Relaxed point defects in Cu2Ga2TeSe3 (C2)

Each is one defect in a periodic cell, named by the atoms that it adds and removes. Nearby atoms may have rearranged, and its site needn't be the most stable one. Unless it was free, the lattice is the bulk crystal's, which may come from another functional.

One Se vacancy (Cu12Ga12Se17Te6, charge +2), relaxed in r2SCAN+rVV10:
47
Lattice="3.7685 -8.5193 5.0967 3.7685 8.5193 5.0967 -5.0549 0 10.2122" pbc="T T T"
Ga 1.2 2.691 1.836
Se 1.217 -4.21 3.822
Se 1.325 1.457 3.868
Cu -0.461 -0.073 4.37
Te 3.671 -7.075 5.153
Cu 1.563 -2.477 5.343
Cu 1.806 2.83 5.779
Se -0.083 -1.278 6.408
Ga 4.417 0.177 7.043
Ga 4.404 5.784 7.056
Se 2.506 1.532 7.647
Se 2.505 7.166 7.648
Ga 0.594 0.179 8.249
Ga 0.604 5.787 8.236
Se 5.097 -1.27 8.889
Se -1.316 1.522 8.942
Se -1.382 -4.084 8.967
Cu 3.197 2.833 9.516
Cu -3.128 0.051 9.565
Cu 3.448 -2.475 9.948
Te 1.348 -7.076 10.142
Te 1.184 -1.503 10.127
Te 1.222 4.233 10.209
Cu -0.815 -2.835 10.937
Cu 5.473 -0.064 10.93
Cu -0.777 2.804 10.911
Se 3.682 1.458 11.424
Se 3.789 -4.206 11.47
Se -2.569 -1.322 11.474
Ga 1.815 0.022 12.121
Ga 1.807 5.839 12.128
Ga 1.864 -5.522 12.179
Se -0.019 7.285 12.749
Se -0.025 -4.14 12.751
Se -0.026 1.468 12.75
Ga -1.91 -5.524 13.328
Ga -1.864 0.022 13.381
Ga -1.847 5.848 13.381
Ga 3.822 2.691 13.457
Se 2.519 -1.32 14.029
Cu 0.765 -2.833 14.564
Cu 0.714 2.796 14.595
Te -1.274 4.233 15.294
Te -1.23 -1.503 15.373
Cu 3.079 0.057 15.934
Se 1.329 -4.069 16.542
Se 1.269 1.523 16.563

One Se vacancy (Cu12Ga12Se17Te6, charge -2), loosely relaxed in r2SCAN+rVV10:
47
Lattice="3.7685 -8.5193 5.0967 3.7685 8.5193 5.0967 -5.0549 0 10.2122" pbc="T T T"
Se 1.243 -4.219 3.841
Se 1.247 1.456 3.833
Cu -0.612 0.053 4.442
Te 3.646 -1.602 5.227
Te 3.792 -6.808 5.406
Cu 1.793 2.781 5.75
Cu 1.599 -3.155 6.07
Se -0.065 -1.357 6.345
Ga 4.415 0.077 7.081
Ga 4.397 5.757 7.068
Ga 0.858 -4.888 7.643
Se 2.506 1.498 7.645
Ga 4.128 -4.851 7.651
Se 2.506 7.18 7.65
Ga 0.596 0.079 8.208
Ga 0.611 5.762 8.228
Se -1.29 1.479 8.921
Se 5.089 -1.339 8.95
Cu 3.42 -3.116 9.25
Cu 3.214 2.781 9.543
Cu -3.184 0.118 9.674
Te 1.238 -6.822 9.881
Te 1.344 -1.602 10.068
Te 1.24 4.253 10.251
Cu -0.751 -2.887 10.831
Cu 5.644 0.064 10.863
Cu -0.739 2.774 10.921
Se 3.769 -4.21 11.451
Se -2.538 -1.375 11.477
Se 3.76 1.444 11.455
Se -2.484 4.338 11.515
Ga 1.855 -5.625 12.077
Ga 1.936 0.022 12.084
Ga 1.793 5.863 12.255
Se -0.026 -4.194 12.748
Se -0.026 1.356 12.751
Se -0.019 7.404 12.751
Ga -1.835 5.867 13.249
Ga -1.9 -5.635 13.421
Ga -1.988 0.028 13.417
Se 2.484 -1.377 14.027
Se 2.428 4.329 13.989
Cu 0.685 2.767 14.585
Cu 0.683 -2.881 14.667
Te -1.286 4.254 15.254
Cu 3.143 0.117 15.823
Se 1.245 1.473 16.577

One Se vacancy (Cu12Ga12Se17Te6, charge -1, atomic moments summing to 0.8 μB), loosely relaxed in r2SCAN+rVV10:
47
Lattice="3.7685 -8.5193 5.0967 3.7685 8.5193 5.0967 -5.0549 0 10.2122" pbc="T T T"
Se 1.21 1.53 3.807
Se 1.294 -4.173 3.957
Cu -0.559 0.014 4.471
Te 3.661 -1.55 5.218
Te 3.782 -6.898 5.33
Cu 1.759 2.818 5.752
Se 0.031 -1.419 6.367
Cu 1.931 -3.272 6.48
Ga 4.409 0.101 7.095
Ga 4.42 5.763 7.133
Ga 4.155 -4.979 7.347
Se 2.504 1.536 7.643
Se 2.506 7.188 7.649
Ga 0.845 -4.994 7.933
Ga 0.601 0.103 8.197
Ga 0.588 5.766 8.163
Cu 3.092 -3.257 8.833
Se 4.983 -1.411 8.929
Se -1.286 1.492 8.91
Cu 3.246 2.812 9.538
Cu -3.136 0.082 9.639
Te 1.241 -6.903 9.96
Te 1.336 -1.549 10.079
Te 1.234 4.261 10.205
Cu -0.746 -2.851 10.841
Cu 5.579 0.016 10.829
Cu -0.725 2.782 10.902
Se 3.713 -4.165 11.333
Se -2.534 -1.354 11.489
Se 3.797 1.52 11.48
Se -2.463 4.353 11.489
Ga 1.869 -5.588 12.09
Ga 1.955 0.081 12.102
Ga 1.819 5.858 12.211
Se -0.025 -4.174 12.751
Se -0.024 1.4 12.753
Se -0.021 7.37 12.752
Ga -1.864 5.862 13.294
Ga -1.916 -5.593 13.412
Ga -2.005 0.086 13.399
Se 2.484 -1.354 14.016
Se 2.416 4.348 14.015
Cu 0.674 2.782 14.604
Cu 0.686 -2.847 14.664
Te -1.281 4.264 15.3
Cu 3.094 0.083 15.863
Se 1.239 1.489 16.591

One Te vacancy (Cu12Ga12Se18Te5, charge +2), relaxed in r2SCAN+rVV10:
47
Lattice="3.7685 -8.5193 5.0967 3.7685 8.5193 5.0967 -5.0549 0 10.2122" pbc="T T T"
Se 1.218 -4.179 3.809
Se 1.238 1.424 3.85
Cu -0.571 -0.018 4.488
Te 3.768 4.26 5.097
Cu 1.763 -2.771 5.678
Cu 1.766 2.831 5.74
Se -0.012 -1.342 6.387
Ga 4.332 0.157 7.099
Ga 4.35 5.847 7.055
Se 2.433 -4.161 7.523
Ga 4.546 -5.205 7.606
Se 2.454 1.55 7.656
Se 2.512 7.272 7.656
Ga 0.566 -5.568 8.238
Ga 0.618 5.83 8.209
Ga 0.585 0.112 8.26
Se 5.018 -1.345 8.897
Se -1.289 -4.169 8.957
Se -1.288 1.531 8.979
Cu 3.245 -2.92 9.428
Cu -2.731 -0.252 9.465
Cu 3.195 2.85 9.502
Te 1.241 -7.089 10.202
Te 1.242 -1.485 10.199
Te 1.242 4.298 10.202
Cu 5.221 -0.247 10.939
Cu -0.709 2.849 10.906
Cu -0.767 -2.912 10.971
Se 3.769 -4.168 11.446
Se 3.77 1.528 11.426
Se -2.539 -1.34 11.511
Ga 1.897 0.105 12.141
Ga 1.915 -5.567 12.166
Ga 1.866 5.83 12.194
Se -0.025 7.276 12.747
Ga -2.062 -5.214 12.805
Se 0.032 1.548 12.751
Se 0.045 -4.158 12.877
Ga -1.851 0.162 13.307
Ga -1.863 5.852 13.351
Se 2.492 -1.347 14.016
Cu 0.716 -2.778 14.726
Cu 0.714 2.833 14.667
Te -1.285 -1.379 15.306
Cu 3.048 -0.018 15.913
Se 1.27 -4.176 16.597
Se 1.24 1.421 16.555

One Te vacancy (Cu12Ga12Se18Te5, charge -2), loosely relaxed in r2SCAN+rVV10:
47
Lattice="3.7685 -8.5193 5.0967 3.7685 8.5193 5.0967 -5.0549 0 10.2122" pbc="T T T"
Se 1.297 -4.164 3.839
Se 1.286 1.554 3.856
Cu -0.492 0.071 4.444
Te 3.77 -1.449 5.097
Te 3.767 4.314 5.094
Cu 1.741 -2.864 5.815
Cu 1.789 2.864 5.811
Se -0.003 -1.294 6.384
Ga 4.46 -6.153 6.47
Ga 4.417 0.181 6.989
Ga 4.44 5.799 7.13
Se 2.625 -4.293 7.523
Se 2.553 7.314 7.611
Se 2.493 1.548 7.696
Ga 0.673 -5.449 8.21
Ga 0.626 5.903 8.18
Ga 0.581 0.153 8.264
Se -1.278 -4.136 8.949
Se 5.01 -1.279 8.891
Se -1.304 1.585 8.968
Cu 3.234 -2.894 9.388
Cu 3.234 2.953 9.508
Cu -2.972 0.011 9.578
Te 1.241 -7.043 10.203
Te 1.237 -1.478 10.197
Te 1.245 4.377 10.206
Cu 5.424 -0.041 10.847
Cu -0.75 2.956 10.9
Cu -0.772 -2.887 11.005
Se 3.757 -4.127 11.45
Se 3.786 1.573 11.439
Se -2.543 -1.273 11.508
Ga 1.9 0.146 12.136
Ga 1.812 -5.442 12.193
Ga 1.86 5.908 12.228
Se -0.014 1.542 12.707
Se -0.058 7.331 12.807
Se -0.143 -4.283 12.871
Ga -1.948 5.82 13.279
Ga -1.936 0.175 13.416
Ga -1.932 -6.163 13.924
Se 2.49 -1.294 14.02
Cu 0.741 -2.859 14.585
Cu 0.685 2.863 14.588
Cu 2.97 0.067 15.966
Se 1.195 1.558 16.547
Se 1.199 -4.142 16.569

One Ga vacancy (Cu12Ga11Se18Te6, charge -3), loosely relaxed in r2SCAN+rVV10:
47
Lattice="3.7685 -8.5193 5.0967 3.7685 8.5193 5.0967 -5.0549 0 10.2122" pbc="T T T"
Se 1.201 1.546 3.709
Se 1.279 -4.18 3.813
Cu -0.479 0.038 4.429
Te 3.714 4.292 5.071
Te 3.851 -6.888 5.304
Cu 1.749 2.74 5.692
Cu 1.772 -2.881 5.839
Se -0.015 -1.325 6.368
Ga 4.409 0.092 7.082
Ga 4.423 5.801 7.054
Se 2.562 -4.246 7.602
Se 2.517 1.534 7.646
Se 2.519 7.224 7.637
Ga 0.654 -5.418 8.2
Ga 0.602 0.146 8.224
Ga 0.627 5.81 8.186
Se -1.335 -4.174 8.946
Se 5.046 -1.34 8.938
Se -1.279 1.515 8.955
Cu 3.201 -2.88 9.422
Cu 3.255 2.843 9.538
Cu -3.173 0.081 9.605
Te 1.228 -7.075 10.173
Te 1.264 -1.411 10.199
Te 1.255 4.279 10.201
Cu 5.678 0.07 10.803
Cu -0.748 -2.832 10.872
Cu -0.791 2.929 10.903
Se 3.762 -4.19 11.434
Se -2.523 -1.321 11.497
Se 3.783 1.504 11.485
Ga 1.867 -5.549 12.173
Ga 1.87 0.171 12.179
Ga 1.86 5.844 12.194
Se -0.032 -4.158 12.746
Se -0.061 1.517 12.75
Se -0.006 7.261 12.794
Ga -1.921 5.78 13.18
Ga -1.875 -5.673 13.421
Ga -2.031 0.165 13.435
Se 2.503 -1.341 14.015
Cu 0.635 2.835 14.631
Cu 0.773 -2.899 14.674
Te -1.264 -1.461 15.313
Cu 3.023 -0.004 15.974
Se 1.141 -4.217 16.607
Se 1.215 1.493 16.559

One Ga vacancy (Cu12Ga11Se18Te6, charge -2, atomic moments summing to 0.8 μB), loosely relaxed in r2SCAN+rVV10:
47
Lattice="3.7685 -8.5193 5.0967 3.7685 8.5193 5.0967 -5.0549 0 10.2122" pbc="T T T"
Se 1.199 1.558 3.699
Se 1.259 -4.173 3.828
Cu -0.472 0.049 4.432
Te 3.724 4.27 5.069
Te 3.847 -6.868 5.347
Cu 1.748 2.739 5.686
Cu 1.767 -2.86 5.839
Se -0.017 -1.323 6.361
Ga 4.406 0.1 7.085
Ga 4.417 5.79 7.05
Se 2.566 -4.248 7.561
Se 2.502 1.534 7.648
Se 2.529 7.227 7.638
Ga 0.662 -5.457 8.186
Ga 0.591 0.14 8.227
Ga 0.631 5.818 8.19
Se -1.314 -4.19 8.944
Se 5.051 -1.342 8.939
Se -1.3 1.522 8.964
Cu 3.217 -2.897 9.405
Cu 3.242 2.842 9.537
Cu -3.174 0.071 9.615
Te 1.234 -7.079 10.178
Te 1.258 -1.442 10.185
Te 1.251 4.284 10.204
Cu 5.688 0.077 10.802
Cu -0.759 -2.839 10.87
Cu -0.787 2.93 10.9
Se 3.766 -4.188 11.437
Se -2.529 -1.319 11.498
Se 3.78 1.491 11.466
Ga 1.86 -5.538 12.17
Ga 1.874 0.146 12.177
Ga 1.868 5.834 12.201
Se -0.05 1.515 12.737
Se -0.043 -4.153 12.758
Se -0.002 7.269 12.795
Ga -1.909 5.773 13.19
Ga -1.893 -5.653 13.436
Ga -2.026 0.179 13.43
Se 2.503 -1.341 14.024
Cu 0.65 2.823 14.625
Cu 0.761 -2.884 14.675
Te -1.267 -1.444 15.31
Cu 3.021 0.002 15.977
Se 1.154 -4.202 16.597
Se 1.222 1.501 16.58

One interstitial Se atom (Cu12Ga12Se19Te6, charge -2), loosely relaxed in r2SCAN+rVV10:
49
Lattice="3.7685 -8.5193 5.0967 3.7685 8.5193 5.0967 -5.0549 0 10.2122" pbc="T T T"
Se 1.303 -4.213 3.767
Se 1.273 1.564 3.753
Cu -0.567 0.128 4.315
Te 3.655 4.314 5.07
Te 3.796 -1.497 5.18
Te 3.894 -6.844 5.268
Cu 1.673 -2.856 5.733
Cu 1.725 2.801 5.75
Se -0.042 -1.268 6.237
Ga 4.831 -5.155 7.021
Ga 4.394 5.77 7.036
Ga 4.51 0.179 7.091
Se 1.976 -4.426 7.49
Se 2.511 1.496 7.584
Se 2.499 7.19 7.645
Se 4.533 -3.059 8.07
Ga 0.635 0.073 8.133
Ga 0.597 5.774 8.204
Ga 0.155 -5.532 8.297
Se -1.238 1.403 8.909
Se 5.662 -0.456 9.034
Cu 3.37 2.713 9.43
Cu 2.729 -3.369 9.518
Cu -3.121 0.064 9.592
Te 1.187 -1.513 10.119
Te 1.484 4.267 10.121
Te 1.164 -7.069 10.162
Cu -0.355 2.635 10.711
Cu -0.833 -2.836 10.902
Se -1.917 4.312 11.241
Cu 5.629 0.403 11.265
Se 3.682 -4.275 11.505
Se -2.586 -1.324 11.508
Se 3.563 1.481 11.505
Ga 1.816 -0.02 12.128
Ga 1.842 5.906 12.111
Ga 1.821 -5.623 12.209
Se -0.028 -4.154 12.737
Se -0.034 1.413 12.724
Se -0.002 7.306 12.756
Ga -1.884 -5.618 13.297
Ga -1.95 5.893 13.255
Ga -1.957 0.073 13.432
Se 2.493 -1.375 14.02
Se 2.185 4.475 14.063
Cu 0.502 2.849 14.535
Cu 0.75 -2.923 14.653
Cu 2.99 0.009 15.955
Se 1.246 1.605 16.41

One interstitial Se atom (Cu12Ga12Se19Te6, charge -1, atomic moments summing to 0.7 μB), loosely relaxed in r2SCAN+rVV10:
49
Lattice="3.7685 -8.5193 5.0967 3.7685 8.5193 5.0967 -5.0549 0 10.2122" pbc="T T T"
Se 1.273 -4.188 3.766
Se 1.236 1.568 3.766
Cu -0.546 0.088 4.36
Te 3.722 4.246 5.09
Te 3.851 -6.893 5.208
Te 3.801 -1.434 5.167
Cu 1.739 -2.857 5.709
Cu 1.741 2.801 5.743
Se -0.014 -1.318 6.249
Ga 4.395 5.805 7.023
Ga 4.544 -5.155 7.129
Ga 4.5 0.262 7.071
Se 2.099 -4.339 7.544
Se 2.5 1.532 7.608
Se 2.496 7.199 7.657
Ga 0.651 0.066 8.124
Se 4.622 -2.827 8.19
Ga 0.586 5.795 8.201
Ga 0.276 -5.594 8.277
Se -1.266 1.351 8.866
Se 5.638 -0.5 9.016
Cu 3.289 2.809 9.456
Cu 2.797 -3.288 9.597
Cu -3.15 0.018 9.566
Te 1.2 -1.468 10.147
Te 1.353 4.269 10.145
Te 1.191 -7.098 10.181
Cu -0.475 2.606 10.696
Cu -0.813 -2.825 10.886
Cu 5.592 0.335 11.211
Se -2.152 4.163 11.18
Se 3.706 -4.284 11.529
Se -2.571 -1.316 11.493
Se 3.582 1.511 11.475
Ga 1.817 0.03 12.147
Ga 1.867 5.875 12.119
Ga 1.821 -5.614 12.211
Se -0.025 -4.133 12.73
Se -0.035 1.454 12.724
Se -0.032 7.221 12.745
Ga -1.814 5.61 13.142
Ga -1.896 -5.567 13.286
Ga -1.959 0.112 13.399
Se 2.489 -1.354 14.021
Se 2.312 4.441 14.043
Cu 0.606 2.857 14.528
Cu 0.729 -2.875 14.634
Cu 3.004 -0.013 15.968
Se 1.289 1.61 16.425

One interstitial Te atom (Cu12Ga12Se18Te7, charge -2), loosely relaxed in r2SCAN+rVV10:
49
Lattice="3.7685 -8.5193 5.0967 3.7685 8.5193 5.0967 -5.0549 0 10.2122" pbc="T T T"
Se 1.312 -4.195 3.773
Se 0.623 1.314 4.148
Cu -1.033 -0.285 4.62
Te 3.603 -1.202 4.955
Te 3.759 -7.182 5.093
Cu 1.825 -2.836 5.677
Cu 1.756 2.729 5.722
Se -0.041 -1.49 6.394
Ga 4.459 5.757 6.984
Ga 4.37 0.028 7.088
Ga 4.094 -5.812 7.288
Se 2.449 -4.109 7.62
Se 2.526 1.51 7.643
Se 2.497 7.078 7.648
Ga 0.666 0.041 8.129
Ga 0.608 5.684 8.189
Ga 0.607 -5.542 8.301
Se -1.098 1.474 8.887
Se -1.263 -4.177 9.064
Se 4.907 -1.331 9.051
Cu 3.268 2.888 9.447
Cu 3.193 -2.929 9.542
Cu -2.866 0.158 9.768
Te 1.262 -1.433 10.161
Te 0.879 -7.208 10.292
Te 1.331 4.292 10.251
Cu -0.117 2.391 10.847
Cu 5.588 -0.073 10.935
Cu -0.722 -2.81 10.986
Se 3.752 -4.277 11.433
Se 3.998 1.659 11.377
Se -2.502 -1.307 11.599
Ga 2.228 0.186 11.943
Ga 1.879 -5.654 12.135
Te -2.222 2.951 12.147
Ga 1.835 5.787 12.333
Se 0.007 -4.227 12.783
Se 0.403 1.268 12.866
Se 0.191 7.369 13.033
Ga -1.91 -5.631 13.342
Ga -2.254 0.574 13.299
Ga -1.869 6.067 13.484
Se 2.632 -1.302 13.766
Cu 0.502 -2.434 14.206
Cu 0.78 2.767 14.678
Te -1.299 4.198 15.241
Cu 2.694 -0.483 16.138
Se 1.596 -2.762 16.308
Se 1.194 1.391 16.623

One interstitial Te atom (Cu12Ga12Se18Te7, charge -1, atomic moments summing to 0.7 μB), loosely relaxed in r2SCAN+rVV10:
49
Lattice="3.7685 -8.5193 5.0967 3.7685 8.5193 5.0967 -5.0549 0 10.2122" pbc="T T T"
Se 1.294 -4.196 3.77
Se 0.777 1.269 4.107
Cu -0.913 -0.279 4.606
Te 3.63 -1.27 5.008
Te 3.692 -7.209 5.079
Cu 1.802 -2.867 5.691
Cu 1.713 2.76 5.721
Se -0.032 -1.486 6.423
Ga 4.414 5.755 6.987
Ga 4.364 0.093 7.07
Ga 4.032 -5.863 7.276
Se 2.437 -4.129 7.634
Se 2.507 1.536 7.635
Se 2.478 7.107 7.651
Ga 0.663 0.054 8.159
Ga 0.614 5.707 8.237
Ga 0.552 -5.512 8.261
Se -1.136 1.464 8.896
Se -1.309 -4.173 9.048
Se 4.887 -1.342 8.976
Cu 3.172 -2.925 9.543
Cu 3.299 2.839 9.464
Cu -2.925 0.146 9.747
Te 1.254 -1.432 10.199
Te 1.375 4.274 10.246
Te 1.062 -7.101 10.252
Cu -0.122 2.398 10.815
Cu 5.526 -0.116 10.901
Cu -0.73 -2.837 10.964
Se 3.933 1.596 11.409
Se 3.751 -4.227 11.463
Se -2.52 -1.342 11.55
Ga 2.168 0.132 12.049
Te -2.3 2.96 12.094
Ga 1.89 -5.587 12.192
Ga 1.813 5.804 12.311
Se -0.005 -4.197 12.8
Se 0.339 1.316 12.872
Se 0.144 7.415 12.945
Ga -1.915 -5.61 13.345
Ga -2.123 0.428 13.278
Ga -1.867 6.115 13.444
Se 2.615 -1.3 13.908
Cu 0.537 -2.514 14.352
Cu 0.716 2.807 14.693
Te -1.351 4.234 15.213
Cu 2.943 -0.176 16.045
Se 1.722 -3.083 16.304
Se 1.21 1.435 16.601

One interstitial Ga atom (Cu12Ga13Se18Te6, charge +1), relaxed in r2SCAN+rVV10:
49
Lattice="3.7685 -8.5193 5.0967 3.7685 8.5193 5.0967 -5.0549 0 10.2122" pbc="T T T"
Se 1.259 -4.189 3.845
Se 1.143 1.498 3.943
Cu -0.594 -0.032 4.479
Te 3.616 -7.086 5.094
Te 3.738 4.229 5.089
Cu 1.782 -2.826 5.749
Cu 1.745 2.838 5.805
Se 0.001 -1.348 6.379
Ga 4.402 0.152 7.068
Ga 4.359 5.745 7.081
Ga 4.316 -5.524 7.162
Se 2.465 -4.09 7.666
Se 2.513 1.544 7.658
Se 2.515 7.205 7.665
Ga 0.597 -5.54 8.211
Ga 0.68 0.086 8.218
Ga 0.61 5.83 8.226
Se -1.228 1.517 8.821
Se -1.266 -4.168 8.948
Se 4.983 -1.336 8.917
Cu -3.153 -0.072 9.493
Cu 3.282 2.803 9.528
Cu 3.203 -2.815 9.554
Te 1.214 -7.083 10.188
Te 1.229 -1.4 10.245
Te 1.343 4.308 10.182
Cu -0.735 -2.881 10.882
Cu 5.481 -0.102 10.885
Cu -0.612 2.954 10.863
Ga -2.462 1.479 11.213
Se 3.77 -4.142 11.463
Se -2.558 -1.456 11.49
Se 3.793 1.495 11.46
Ga 1.863 -5.481 12.101
Ga 1.94 0.142 12.21
Ga 1.894 5.819 12.21
Se -0.041 7.2 12.71
Se -0.015 -4.132 12.782
Se 0.103 1.558 12.801
Ga -1.927 -5.523 13.284
Ga -1.941 0.183 13.361
Ga -1.932 5.842 13.376
Se 2.503 -1.345 14.055
Cu 0.705 -2.813 14.64
Cu 0.728 2.881 14.669
Te -1.288 -1.396 15.3
Cu 3.007 0.018 15.959
Se 1.208 -4.104 16.594
Se 1.237 1.505 16.567

Se in place of one Cu atom (Cu11Ga12Se19Te6, charge +1), relaxed in r2SCAN+rVV10:
48
Lattice="3.7685 -8.5193 5.0967 3.7685 8.5193 5.0967 -5.0549 0 10.2122" pbc="T T T"
Se 1.255 1.6 3.714
Se 1.253 -4.121 3.809
Se -1.032 -0.617 4.75
Cu 1.793 2.833 5.673
Cu 1.815 -2.826 5.753
Se 0.079 -1.538 6.813
Ga 4.521 -5.46 7.007
Ga 4.464 5.839 7.012
Ga 4.366 0.109 7.05
Se 2.409 7.173 7.333
Se 2.57 -4.122 7.622
Se 2.511 1.576 7.594
Ga 0.689 -5.53 8.121
Ga 0.586 5.806 8.197
Ga 0.687 0.253 8.41
Se 4.99 -1.348 8.89
Se -1.24 -4.313 9.046
Se -1.278 1.518 9.005
Cu 3.227 -2.859 9.538
Cu -3.068 0.008 9.542
Cu 3.255 2.867 9.458
Te 1.296 4.295 10.189
Te 1.111 -7.075 10.265
Te 1.295 -1.403 10.283
Cu 5.512 0.134 10.68
Cu -0.732 -2.82 10.865
Cu -0.71 2.913 10.882
Se 3.779 -4.209 11.441
Se 3.745 1.544 11.413
Se -2.491 -1.303 11.455
Ga 1.892 0.173 12.224
Ga 1.954 -5.534 12.254
Ga 1.82 5.675 12.326
Se 0.01 -4.153 12.712
Se -0.006 1.579 12.734
Se 0.005 7.215 12.776
Ga -1.917 -5.51 13.316
Ga -1.94 0.237 13.291
Ga -1.911 5.845 13.319
Se 2.506 -1.312 14.044
Cu 0.683 -2.783 14.56
Cu 0.678 2.794 14.659
Te -1.312 -1.367 15.238
Te -1.251 -7.032 15.278
Te -1.27 4.277 15.282
Cu 2.919 -0.017 16.027
Se 1.293 -4.063 16.498
Se 1.183 1.504 16.605

Se in place of one Ga atom (Cu12Ga11Se19Te6, charge +1), relaxed in r2SCAN+rVV10:
48
Lattice="3.7685 -8.5193 5.0967 3.7685 8.5193 5.0967 -5.0549 0 10.2122" pbc="T T T"
Se 1.242 -4.176 3.811
Se 1.279 1.31 3.974
Cu -0.576 -0.065 4.433
Te 3.776 -7.089 5.143
Te 3.725 4.247 5.075
Cu 1.719 -2.772 5.694
Cu 1.774 2.759 5.775
Se -0.046 -1.326 6.389
Ga 4.392 5.801 7.041
Ga 4.408 0.126 7.083
Se 4.396 -5.317 7.182
Se 2.257 -3.985 7.646
Se 2.499 7.196 7.628
Se 2.518 1.528 7.678
Ga 0.505 -5.553 8.238
Ga 0.617 0.132 8.232
Ga 0.606 5.8 8.194
Se 5.033 -1.352 8.927
Se -1.255 1.517 8.93
Cu 3.212 -2.843 9.517
Cu 3.25 2.842 9.528
Cu -3.055 0.051 9.573
Te 1.246 -7.086 10.184
Te 1.226 -1.423 10.213
Te 1.281 4.302 10.209
Cu -0.764 -2.861 10.874
Cu 5.548 0.009 10.852
Cu -0.631 2.799 10.864
Se -2.291 4.428 11.324
Se 3.772 -4.197 11.441
Se -2.534 -1.357 11.471
Se 3.748 1.508 11.455
Ga 1.882 -5.543 12.165
Ga 1.879 0.133 12.171
Ga 1.853 5.83 12.224
Se -0.011 -4.145 12.752
Se -0.016 1.513 12.776
Se -0.011 7.286 12.784
Ga -1.911 -5.529 13.333
Ga -1.886 0.069 13.338
Ga -1.873 5.831 13.302
Se 2.532 -1.306 14.019
Se 2.411 4.333 14.068
Cu 0.759 -2.8 14.58
Cu 0.653 2.807 14.681
Te -1.251 -1.454 15.326
Cu 3.033 0.011 15.966
Se 1.245 1.488 16.598

Te in place of one Cu atom (Cu11Ga12Se18Te7, charge +3), loosely relaxed in r2SCAN+rVV10:
48
Lattice="3.7685 -8.5193 5.0967 3.7685 8.5193 5.0967 -5.0549 0 10.2122" pbc="T T T"
Se 1.533 1.909 3.624
Se 1.237 -4.197 3.819
Te 0.024 -0.13 4.458
Te 3.68 -1.406 5.035
Cu 1.674 -2.813 5.739
Cu 1.791 2.856 5.822
Ga 4.339 -5.329 6.833
Se -0.093 -1.544 6.783
Ga 4.416 0.083 7.047
Ga 4.467 5.762 7.047
Se 2.417 7.105 7.475
Se 2.464 -4.076 7.64
Se 2.513 1.501 7.621
Ga 0.611 -5.547 8.161
Ga 0.483 5.789 8.289
Ga 0.641 0.188 8.404
Se 4.947 -1.355 8.938
Se -1.29 1.517 8.993
Se -1.284 -4.271 9.052
Cu -3.066 0.026 9.537
Cu 3.223 2.818 9.475
Cu 3.181 -2.862 9.559
Te 1.273 -7.123 10.217
Te 1.255 4.245 10.198
Te 1.24 -1.426 10.3
Cu 5.515 0.014 10.818
Cu -0.794 -2.812 10.894
Cu -0.788 2.918 10.874
Se 3.764 1.522 11.427
Se 3.766 -4.176 11.47
Se -2.55 -1.3 11.457
Ga 1.921 -5.54 12.242
Ga 1.904 0.178 12.193
Ga 1.681 5.64 12.324
Se -0.045 -4.176 12.697
Se 0.028 1.605 12.708
Se -0.066 7.199 12.82
Ga -1.807 0.18 13.239
Ga -1.933 -5.574 13.301
Ga -1.985 5.828 13.347
Se 2.443 -1.288 14.064
Cu 0.643 -2.806 14.515
Cu 0.677 2.784 14.669
Te -1.298 -7.097 15.28
Te -1.272 4.25 15.297
Cu 3.068 -0.036 16.008
Se 1.236 -4.042 16.481
Se 1.266 1.458 16.551

Te in place of one Cu atom (Cu11Ga12Se18Te7, charge +1), loosely relaxed in r2SCAN+rVV10:
48
Lattice="3.7685 -8.5193 5.0967 3.7685 8.5193 5.0967 -5.0549 0 10.2122" pbc="T T T"
Se 1.773 2.089 3.503
Se 1.223 -4.178 3.785
Te 3.708 -7.134 5.018
Te 3.575 -1.336 5.032
Te 0.207 0.491 4.99
Te 3.786 4.295 5.163
Cu 1.708 -2.939 5.761
Cu 1.787 2.867 5.96
Se -0.083 -1.625 6.712
Ga 4.375 -5.388 6.764
Ga 4.407 0.08 7.055
Ga 4.325 5.9 7.101
Se 2.518 -4.139 7.646
Se 2.57 1.492 7.742
Se 2.38 7.196 7.668
Ga 0.643 -5.578 8.144
Ga 0.54 5.794 8.189
Ga 0.626 0.117 8.318
Se 4.978 -1.397 8.908
Se -1.31 1.467 8.942
Cu -3.103 -0.007 9.506
Cu 3.19 -2.856 9.551
Cu 3.25 2.854 9.56
Te 1.267 -7.138 10.243
Te 1.212 4.221 10.154
Te 1.232 -1.44 10.283
Cu 5.538 -0.103 10.845
Cu -0.804 2.864 10.832
Cu -0.802 -2.838 10.857
Se -2.58 -1.325 11.436
Se 3.816 1.481 11.426
Se 3.709 -4.212 11.461
Ga 1.843 -5.535 12.248
Ga 1.927 0.165 12.167
Ga 1.701 5.591 12.274
Se -0.087 -4.153 12.728
Se 0.064 1.593 12.691
Se -0.067 7.132 12.788
Ga -1.836 0.2 13.154
Ga -1.982 -5.571 13.268
Ga -1.982 5.744 13.329
Se 2.448 -1.32 14.012
Se 2.496 4.195 14.116
Cu 0.556 -2.709 14.52
Cu 0.651 2.785 14.672
Cu 3.041 -0.109 15.975
Se 1.235 -4.031 16.39
Se 1.263 1.419 16.528
